Relaxed crystal structures

IrSbTe (P213), relaxed in r2SCAN:
{"group": "P2_13", "cell": {"a": 6.448}, "sites": [["Ir", "4a", 0.0021, 0.0021, 0.0021], ["Sb", "4a", 0.6268, 0.6268, 0.6268], ["Te", "4a", 0.3749, 0.3749, 0.3749]]}

BiRhTe (P213), relaxed in r2SCAN:
{"group": "P2_13", "cell": {"a": 6.567}, "sites": [["Bi", "4a", 0.1188, 0.1188, 0.1188], ["Rh", "4a", 0.7561, 0.7561, 0.7561], ["Te", "4a", 0.3767, 0.3767, 0.3767]]}

BiRhTe (P213), relaxed in HSEsol:
{"group": "P2_13", "cell": {"a": 6.461}, "sites": [["Bi", "4a", 0.119, 0.119, 0.119], ["Rh", "4a", 0.7566, 0.7566, 0.7566], ["Te", "4a", 0.3768, 0.3768, 0.3768]]}
